Relaxed structures: Fm-3m Ar(110) on F-43m ZnTe(110)

4 cells of Ar(110) on 3 of ZnTe(110), with [1-10] along [1-1-2]; the film is strained by +1.8% and +1.8% in the plane and −1.1% along its normal. The learned potential PET-MAD placed the film on the substrate, for up to three pairs of terminations. DFT then relaxed up to 6 Å on each side of the interface, with the rest of the substrate held and the rest of the film rigid, and the same atoms of each slab alone.

The interface (Ar40Te27Zn27), relaxed in r2SCAN+rVV10:
94
Lattice="4.303 6.0853 0 -8.606 6.0853 0 0 0 51.2" pbc="T T F"
Te -2.155 4.4 6.674
Te 2.148 4.4 6.674
Te -2.155 10.485 6.674
Zn -4.308 5.62 7.403
Zn -0.005 5.62 7.403
Zn -4.308 11.705 7.403
Zn -2.153 3.059 8.935
Zn 2.15 3.059 8.935
Zn -2.153 9.144 8.935
Te -0.003 1.528 9.04
Te -4.306 7.613 9.04
Te -0.003 7.614 9.04
Te -2.151 4.547 11.143
Te 2.152 4.547 11.143
Te -2.151 10.633 11.143
Zn -4.302 6.075 11.187
Zn 0.001 6.075 11.187
Zn -4.302 12.16 11.187
Te 0 1.521 13.309
Zn -2.151 3.043 13.309
Zn 2.151 3.043 13.309
Te -4.303 7.607 13.309
Te 0 7.607 13.309
Zn -2.151 9.128 13.309
Zn 0 0 15.461
Te -6.454 4.564 15.461
Te -2.151 4.564 15.461
Te 2.151 4.564 15.461
Zn -4.303 6.085 15.461
Zn 0 6.085 15.461
Te 0 1.521 17.612
Zn -2.151 3.043 17.612
Zn 2.151 3.043 17.612
Te -4.303 7.607 17.612
Te 0 7.607 17.612
Zn -2.151 9.128 17.612
Zn -4.303 6.078 19.745
Zn -0.002 6.079 19.747
Zn -4.306 12.162 19.745
Te -2.151 4.545 19.79
Te 2.146 4.545 19.791
Te -2.153 10.634 19.789
Te 0.001 1.541 21.885
Te -4.306 7.626 21.887
Te -0.002 7.627 21.889
Zn -2.151 3.079 22.018
Zn 2.149 3.082 22.024
Zn -2.155 9.165 22.019
Zn -4.306 5.655 23.547
Zn -0.004 5.656 23.549
Zn -4.305 11.741 23.549
Te -2.154 4.43 24.264
Te 2.147 4.437 24.271
Te -2.154 10.516 24.266
Ar -4.293 7.582 26.242
Ar 0.053 1.415 26.363
Ar 0.014 7.674 26.688
Ar -1.294 4.545 28.259
Ar 2.196 3.586 28.383
Ar -1.933 10.297 28.766
Ar 2.534 7.053 29.468
Ar -3.731 6.977 29.692
Ar -7.069 7.156 31.141
Ar -2.792 3.834 31.429
Ar -0.57 6.8 31.362
Ar -4.69 10.108 31.413
Ar 0.53 3.888 33.208
Ar -3.772 6.931 33.208
Ar 2.682 6.931 33.208
Ar -1.621 9.974 33.208
Ar -2.697 3.888 35.017
Ar -7 6.931 35.017
Ar -0.545 6.931 35.017
Ar -4.848 9.974 35.017
Ar 0.53 3.888 36.826
Ar -3.772 6.931 36.826
Ar 2.682 6.931 36.826
Ar -1.621 9.974 36.826
Ar -2.697 3.888 38.635
Ar -7 6.931 38.635
Ar -0.545 6.931 38.635
Ar -4.848 9.974 38.635
Ar 0.524 3.886 40.589
Ar -3.779 6.929 40.589
Ar 2.676 6.929 40.589
Ar -1.627 9.971 40.589
Ar -2.709 3.889 42.505
Ar -7.012 6.932 42.505
Ar -0.558 6.932 42.505
Ar -4.861 9.975 42.505
Ar 0.527 3.905 44.352
Ar -3.776 6.947 44.352
Ar 2.678 6.947 44.352
Ar -1.624 9.99 44.352

The strained slab of Fm-3m Ar(110) alone (Ar40), relaxed in r2SCAN+rVV10:
40
Lattice="4.303 6.0853 0 -8.606 6.0853 0 0 0 30.24" pbc="T T F"
Ar -2.695 3.823 6.717
Ar -6.999 6.86 6.731
Ar -0.535 6.865 6.736
Ar -4.843 9.914 6.717
Ar 0.531 3.81 8.597
Ar -3.775 6.843 8.59
Ar 2.678 6.847 8.597
Ar -1.613 9.892 8.591
Ar -2.685 3.806 10.492
Ar -6.988 6.844 10.488
Ar -0.536 6.847 10.491
Ar -4.838 9.896 10.492
Ar 0.557 3.816 12.38
Ar -3.746 6.859 12.38
Ar 2.708 6.859 12.38
Ar -1.595 9.902 12.38
Ar -2.67 3.816 14.189
Ar -6.973 6.859 14.189
Ar -0.519 6.859 14.189
Ar -4.822 9.902 14.189
Ar 0.557 3.816 15.998
Ar -3.746 6.859 15.998
Ar 2.708 6.859 15.998
Ar -1.595 9.902 15.998
Ar -2.67 3.816 17.807
Ar -6.973 6.859 17.807
Ar -0.519 6.859 17.807
Ar -4.822 9.902 17.807
Ar 0.55 3.814 19.761
Ar -3.752 6.857 19.761
Ar 2.702 6.857 19.761
Ar -1.601 9.899 19.761
Ar -2.683 3.817 21.677
Ar -6.986 6.86 21.677
Ar -0.532 6.86 21.677
Ar -4.835 9.903 21.677
Ar 0.553 3.833 23.524
Ar -3.75 6.875 23.524
Ar 2.705 6.875 23.524
Ar -1.598 9.918 23.524
